Relaxed structures: In0.9375Ga0.0625As0.6875Sb0.3125/AlSb on GaSb(001)

Each layer is strained to the substrate's lattice, and an alloy is one quasirandom cell.

A superlattice of the two layers (Al24As15GaIn23Sb33), relaxed in r2SCAN:
96
Lattice="8.6394 0 0 0 8.6394 0 0 0 37.5267" pbc="T T T"
In 0.002 4.355 0.637
In 4.325 4.313 0.678
In 0.086 8.598 0.818
In 4.215 8.63 0.809
Sb 2.146 4.342 2.369
Sb 6.501 4.355 2.377
As 2.158 8.588 2.45
Sb 6.464 8.597 2.44
In 2.106 2.087 3.976
In 6.558 2.18 4.068
In 2.18 6.517 4.108
In 6.451 6.449 4.2
As 0.036 2.149 5.582
As 0.019 6.489 5.631
Sb 4.306 2.242 5.683
As 4.295 6.387 5.732
In 0.005 0.021 7.121
In 0.017 4.3 7.106
Ga 4.307 4.392 7.209
In 4.321 8.561 7.224
As 2.233 4.315 8.58
As 6.411 4.315 8.576
As 2.131 0.013 8.666
As 6.514 0.012 8.66
In 2.1 6.46 10.096
In 6.549 6.471 10.11
In 2.178 2.185 10.16
In 6.461 2.171 10.174
As 4.307 2.131 11.723
As 0.011 2.165 11.675
As 0.015 6.485 11.662
Sb 4.313 6.497 11.753
In 0.003 4.34 13.16
In 0.069 8.629 13.212
In 4.326 4.207 13.308
In 4.222 0.099 13.4
Sb 6.526 0.005 14.943
Sb 2.112 4.32 14.947
As 2.086 8.636 14.929
Sb 6.535 4.327 14.959
In 2.035 2.064 16.543
In 2.143 6.57 16.588
In 6.62 2.16 16.656
In 6.485 6.492 16.692
Sb 4.296 2.147 18.176
As 0.024 6.5 18.202
As 4.288 6.509 18.177
As 0.041 2.144 18.265
Al 0.027 4.339 19.501
Al 0.006 8.625 19.536
Al 4.292 4.438 19.552
Al 4.315 8.538 19.591
Sb 6.492 4.345 21.045
Sb 2.146 4.348 21.099
Sb 2.145 8.617 21.107
Sb 6.495 8.617 21.093
Al 2.161 2.163 22.614
Al 6.477 2.172 22.592
Al 6.501 6.47 22.642
Al 2.139 6.482 22.667
Sb 4.324 2.164 24.156
Sb 8.633 2.165 24.154
Sb 4.326 6.478 24.173
Sb 8.633 6.479 24.214
Al 4.322 0.005 25.711
Al 8.635 0.016 25.725
Al 4.321 4.317 25.712
Al 8.637 4.307 25.726
Sb 2.162 0.006 27.264
Sb 6.475 0.006 27.267
Sb 2.162 4.315 27.26
Sb 6.475 4.315 27.262
Al 2.16 2.165 28.813
Al 6.477 2.163 28.81
Al 2.16 6.475 28.806
Al 6.477 6.477 28.803
Sb 4.322 2.169 30.352
Sb 8.636 2.166 30.355
Sb 4.321 6.471 30.354
Sb 8.635 6.471 30.35
Al 4.319 0.005 31.88
Al 4.329 4.315 31.915
Al 8.626 4.319 31.914
Al -0.001 8.637 31.884
Sb 2.162 0.005 33.419
Sb 6.476 0.004 33.422
Sb 2.158 4.312 33.443
Sb 6.478 4.312 33.49
Al 2.152 2.149 34.987
Al 6.483 2.124 35.022
Al 2.173 6.487 34.961
Al 6.467 6.512 34.997
Sb 0.015 2.108 36.547
Sb 4.301 2.115 36.527
Sb 0.017 6.531 36.476
Sb 4.303 6.511 36.52
